Relaxed structures: Fm-3m Cu(110) on R-3m LaSb5O12(10-14)

8 cells of Cu(110) on 1 of LaSb5O12(10-14), with [001] along [1-210]; the film is strained by +2.1% and −0.6% in the plane and −0.5% along its normal. The learned potential PET-MAD placed the film on the substrate, for up to three pairs of terminations. DFT then relaxed up to 6 Å on each side of the interface, with the rest of the substrate held and the rest of the film rigid, and the same atoms of each slab alone.

The interface (80 Cu, 6 La, 72 O and 30 Sb atoms), relaxed in r2SCAN+rVV10:
188
Lattice="7.285 0 0 0 10.0328 0 0 0 48" pbc="T T F"
O 6.77 6.853 7.111
Sb 1.395 6.345 7.395
O 0.045 0.133 8.012
Sb 0.007 2.056 8.08
O 6.149 7.578 8.197
O 1.693 7.929 8.445
O 1.347 5.138 8.984
O 5.78 2.18 9.342
Sb 0.101 8.704 9.31
O 1.456 2.24 9.386
O 5.606 5.07 9.381
La 3.761 3.837 9.591
O 3.626 1.197 10.345
Sb 7.187 5.265 10.49
O 5.926 9.453 10.482
O 1.364 9.505 10.618
O 0.037 7.252 10.696
Sb 5.441 1.246 11.08
Sb 1.82 1.316 11.12
O 3.579 5.37 11.485
Sb 3.642 7.369 11.486
O 4.994 3.119 11.669
O 2.269 3.16 11.671
O 7.256 1.448 11.832
O 5.054 0.375 12.817
O 5.095 7.429 12.817
O 2.218 7.477 12.845
La 0.008 8.916 12.798
O 2.187 0.461 12.875
Sb 3.637 3.921 12.868
O 0 6.421 13.817
O 2.272 4.724 14.021
O 5.013 4.724 14.021
Sb 3.642 0.519 14.224
O 3.642 2.501 14.223
Sb 1.821 6.568 14.566
Sb 5.464 6.568 14.566
O 0 0.602 14.908
Sb 0 2.583 14.907
O 1.371 8.411 15.111
O 5.914 8.411 15.111
O 3.642 6.715 15.314
O 1.438 2.691 16.266
O 5.847 2.691 16.266
La 3.642 4.196 16.285
O 1.438 5.702 16.304
O 5.847 5.702 16.304
Sb 0 9.213 16.285
O 3.642 1.678 17.255
O 1.371 10.014 17.459
O 5.914 10.014 17.459
Sb 0 5.809 17.663
O 0 7.791 17.661
Sb 1.821 1.825 18.004
Sb 5.464 1.825 18.004
O 3.642 5.891 18.347
Sb 3.642 7.873 18.345
O 2.272 3.668 18.549
O 5.013 3.668 18.549
O 0 1.972 18.753
O 2.204 0.959 19.742
O 5.081 0.959 19.742
Sb 3.642 4.47 19.723
O 2.204 7.98 19.704
O 5.081 7.98 19.704
La 0 9.486 19.723
O 0 6.968 20.694
O 2.272 5.271 20.897
O 5.013 5.271 20.897
Sb 3.642 1.066 21.101
O 3.642 3.048 21.1
Sb 1.821 7.114 21.442
Sb 5.464 7.114 21.442
O 0 1.149 21.785
Sb 0 3.13 21.784
O 1.371 8.958 21.987
O 5.914 8.958 21.987
O 3.642 7.261 22.191
O 5.852 3.245 23.148
Sb 0.003 9.758 23.137
O 1.43 3.275 23.153
La 3.648 4.771 23.232
O 1.438 6.239 23.183
O 5.846 6.257 23.195
O 3.631 2.198 24.152
O 1.372 0.538 24.302
O 5.927 0.51 24.293
Sb 0.007 6.337 24.526
O 0.06 8.324 24.53
Sb 5.473 2.349 24.869
Sb 1.804 2.395 24.873
O 3.578 6.406 25.384
O 2.256 4.188 25.526
O 4.944 4.151 25.453
Sb 3.554 8.378 25.453
O 7.28 2.469 25.627
La 0.149 9.909 26.469
O 5.162 1.341 26.557
O 2.147 1.443 26.584
O 5.234 8.459 26.653
Sb 3.639 4.949 26.768
O 2.146 8.598 26.804
O 5.261 5.675 27.657
Sb 3.672 1.366 27.783
O 3.732 3.313 27.982
O 2.549 5.811 28.108
Sb 5.549 7.463 28.347
Cu 2.116 7.816 28.776
O 4.024 8.232 29.269
Cu 3.404 5.497 29.841
Cu 3.533 0.087 29.884
Cu 7.263 0.323 29.898
Cu 7.219 2.793 29.915
Cu 7.251 5.34 29.874
Cu 0.02 7.892 29.926
Cu 3.566 3.018 29.974
Cu 5.377 1.549 31.034
Cu 1.79 1.567 31.048
Cu 1.701 4.091 31.114
Cu 5.426 4.107 31.078
Cu 1.712 6.628 31.126
Cu 5.409 6.556 31.106
Cu 1.717 9.084 31.099
Cu 5.419 9.083 31.117
Cu 3.562 0.295 32.322
Cu 3.581 2.807 32.335
Cu 7.203 2.802 32.334
Cu 3.564 5.316 32.277
Cu 7.214 5.326 32.346
Cu 3.571 7.82 32.292
Cu 7.201 0.307 32.352
Cu 7.194 7.831 32.387
Cu 1.736 1.547 33.566
Cu 5.386 1.552 33.575
Cu 1.75 4.053 33.588
Cu 5.393 4.058 33.584
Cu 1.763 6.563 33.585
Cu 5.369 6.564 33.581
Cu 1.758 9.071 33.576
Cu 5.372 9.074 33.585
Cu 3.568 0.303 34.833
Cu 7.211 0.287 34.843
Cu 3.561 2.797 34.828
Cu 7.209 2.797 34.84
Cu 3.571 5.297 34.822
Cu 7.209 5.311 34.833
Cu 3.566 7.818 34.828
Cu 7.212 7.814 34.853
Cu 1.746 1.544 36.092
Cu 5.389 1.544 36.092
Cu 1.746 4.052 36.092
Cu 5.389 4.052 36.092
Cu 1.746 6.561 36.092
Cu 5.389 6.561 36.092
Cu 1.746 9.069 36.092
Cu 5.389 9.069 36.092
Cu 3.568 0.29 37.321
Cu 7.21 0.29 37.321
Cu 3.568 2.799 37.321
Cu 7.21 2.799 37.321
Cu 3.568 5.307 37.321
Cu 7.21 5.307 37.321
Cu 3.568 7.815 37.321
Cu 7.21 7.815 37.321
Cu 1.746 1.546 38.544
Cu 5.389 1.546 38.544
Cu 1.746 4.054 38.544
Cu 5.389 4.054 38.544
Cu 1.746 6.562 38.544
Cu 5.389 6.562 38.544
Cu 1.746 9.07 38.544
Cu 5.389 9.07 38.544
Cu 3.566 0.288 39.841
Cu 7.208 0.288 39.841
Cu 3.566 2.796 39.841
Cu 7.208 2.796 39.841
Cu 3.566 5.304 39.841
Cu 7.208 5.304 39.841
Cu 3.566 7.812 39.841
Cu 7.208 7.812 39.841
Cu 1.744 1.54 40.954
Cu 5.387 1.54 40.954
Cu 1.744 4.048 40.954
Cu 5.387 4.048 40.954
Cu 1.744 6.556 40.954
Cu 5.387 6.556 40.954
Cu 1.744 9.064 40.954
Cu 5.387 9.064 40.954

The slab of R-3m LaSb5O12(10-14) alone (6 La, 72 O and 30 Sb atoms), relaxed in r2SCAN+rVV10:
108
Lattice="7.285 0 0 0 10.0328 0 0 0 35.84" pbc="T T F"
O 6.77 6.853 6.695
Sb 1.395 6.345 6.978
O 0.045 0.133 7.596
Sb 0.007 2.056 7.663
O 6.149 7.578 7.78
O 1.693 7.929 8.029
O 1.347 5.138 8.567
O 5.78 2.18 8.926
Sb 0.101 8.704 8.893
O 1.456 2.24 8.97
O 5.606 5.07 8.965
La 3.761 3.837 9.175
O 3.626 1.197 9.929
Sb 7.187 5.265 10.073
O 5.926 9.453 10.065
O 1.364 9.505 10.202
O 0.037 7.252 10.279
Sb 5.441 1.246 10.664
Sb 1.82 1.316 10.703
O 3.579 5.37 11.069
Sb 3.642 7.369 11.069
O 4.994 3.119 11.253
O 2.269 3.16 11.255
O 7.256 1.448 11.415
O 5.054 0.375 12.4
O 5.095 7.429 12.401
O 2.218 7.477 12.429
La 0.008 8.916 12.381
O 2.187 0.461 12.458
Sb 3.637 3.921 12.451
O 0 6.421 13.401
O 2.272 4.724 13.604
O 5.013 4.724 13.604
Sb 3.642 0.519 13.808
O 3.642 2.501 13.807
Sb 1.821 6.568 14.149
Sb 5.464 6.568 14.149
O 0 0.602 14.492
Sb 0 2.583 14.491
O 1.371 8.411 14.694
O 5.914 8.411 14.694
O 3.642 6.715 14.898
O 1.438 2.691 15.85
O 5.847 2.691 15.85
La 3.642 4.196 15.868
O 1.438 5.702 15.887
O 5.847 5.702 15.887
Sb 0 9.213 15.868
O 3.642 1.678 16.839
O 1.371 10.014 17.042
O 5.914 10.014 17.042
Sb 0 5.809 17.246
O 0 7.791 17.245
Sb 1.821 1.825 17.587
Sb 5.464 1.825 17.587
O 3.642 5.891 17.93
Sb 3.642 7.873 17.929
O 2.272 3.668 18.133
O 5.013 3.668 18.133
O 0 1.972 18.336
O 2.204 0.959 19.325
O 5.081 0.959 19.325
Sb 3.642 4.47 19.307
O 2.204 7.98 19.288
O 5.081 7.98 19.288
La 0 9.486 19.307
O 0 6.968 20.277
O 2.272 5.271 20.481
O 5.013 5.271 20.481
Sb 3.642 1.066 20.684
O 3.642 3.048 20.683
Sb 1.821 7.114 21.026
Sb 5.464 7.114 21.026
O 0 1.149 21.369
Sb 0 3.13 21.367
O 1.371 8.958 21.571
O 5.914 8.958 21.571
O 3.642 7.261 21.774
O 5.822 3.166 22.693
O 5.861 6.214 22.745
Sb 7.278 9.766 22.724
O 1.403 3.285 22.783
La 3.64 4.758 22.78
O 1.441 6.266 22.768
O 3.611 2.2 23.771
O 5.911 0.496 23.926
O 1.337 0.556 23.918
Sb 7.278 6.322 24.105
O 7.227 8.318 24.094
Sb 5.463 2.339 24.463
Sb 1.801 2.421 24.525
O 3.628 6.443 24.824
O 5.02 4.194 24.917
Sb 3.428 8.44 24.857
O 2.305 4.239 25.139
O 7.266 2.477 25.234
La 0.094 9.867 26.027
O 1.956 8.622 26.101
O 5.095 1.478 26.216
Sb 3.807 5.03 26.234
O 2.151 1.5 26.26
O 4.88 8.6 26.305
O 5.541 5.836 26.945
Sb 3.657 1.686 27.523
O 3.709 3.618 27.555
O 3.073 6.372 27.568
Sb 4.732 7.35 27.8
O 5.451 8.296 29.169

The strained slab of Fm-3m Cu(110) alone (80 Cu atoms), relaxed in r2SCAN+rVV10:
80
Lattice="7.285 0 0 0 10.0328 0 0 0 24" pbc="T T F"
Cu 3.585 0.26 6.448
Cu 7.228 0.26 6.447
Cu 3.585 2.768 6.447
Cu 7.228 2.768 6.447
Cu 3.586 5.276 6.448
Cu 7.228 5.276 6.447
Cu 3.586 7.784 6.447
Cu 7.227 7.784 6.448
Cu 1.764 1.515 7.572
Cu 5.407 1.515 7.572
Cu 1.764 4.023 7.572
Cu 5.407 4.023 7.572
Cu 1.764 6.532 7.572
Cu 5.407 6.531 7.573
Cu 1.764 9.039 7.572
Cu 5.407 9.04 7.573
Cu 3.586 0.264 8.863
Cu 7.228 0.263 8.863
Cu 3.586 2.772 8.863
Cu 7.228 2.772 8.863
Cu 3.586 5.28 8.863
Cu 7.228 5.28 8.863
Cu 3.586 7.788 8.863
Cu 7.228 7.788 8.863
Cu 1.764 1.519 10.099
Cu 5.407 1.519 10.099
Cu 1.764 4.027 10.099
Cu 5.407 4.027 10.099
Cu 1.765 6.535 10.099
Cu 5.407 6.535 10.099
Cu 1.764 9.044 10.099
Cu 5.407 9.043 10.099
Cu 3.586 0.266 11.368
Cu 7.228 0.266 11.368
Cu 3.586 2.774 11.368
Cu 7.228 2.774 11.368
Cu 3.586 5.282 11.368
Cu 7.228 5.282 11.368
Cu 3.586 7.791 11.368
Cu 7.228 7.791 11.368
Cu 1.765 1.521 12.619
Cu 5.407 1.521 12.619
Cu 1.765 4.029 12.619
Cu 5.407 4.029 12.619
Cu 1.765 6.537 12.619
Cu 5.407 6.537 12.619
Cu 1.765 9.046 12.619
Cu 5.407 9.046 12.619
Cu 3.586 0.267 13.849
Cu 7.228 0.267 13.849
Cu 3.586 2.775 13.849
Cu 7.228 2.775 13.849
Cu 3.586 5.283 13.849
Cu 7.228 5.283 13.849
Cu 3.586 7.792 13.849
Cu 7.228 7.792 13.849
Cu 1.764 1.522 15.072
Cu 5.407 1.522 15.072
Cu 1.764 4.03 15.072
Cu 5.407 4.03 15.072
Cu 1.764 6.539 15.072
Cu 5.407 6.539 15.072
Cu 1.764 9.047 15.072
Cu 5.407 9.047 15.072
Cu 3.584 0.264 16.368
Cu 7.227 0.264 16.368
Cu 3.584 2.773 16.368
Cu 7.227 2.773 16.368
Cu 3.584 5.281 16.368
Cu 7.227 5.281 16.368
Cu 3.584 7.789 16.368
Cu 7.227 7.789 16.368
Cu 1.762 1.516 17.482
Cu 5.405 1.516 17.482
Cu 1.762 4.025 17.482
Cu 5.405 4.025 17.482
Cu 1.762 6.533 17.482
Cu 5.405 6.533 17.482
Cu 1.762 9.041 17.482
Cu 5.405 9.041 17.482
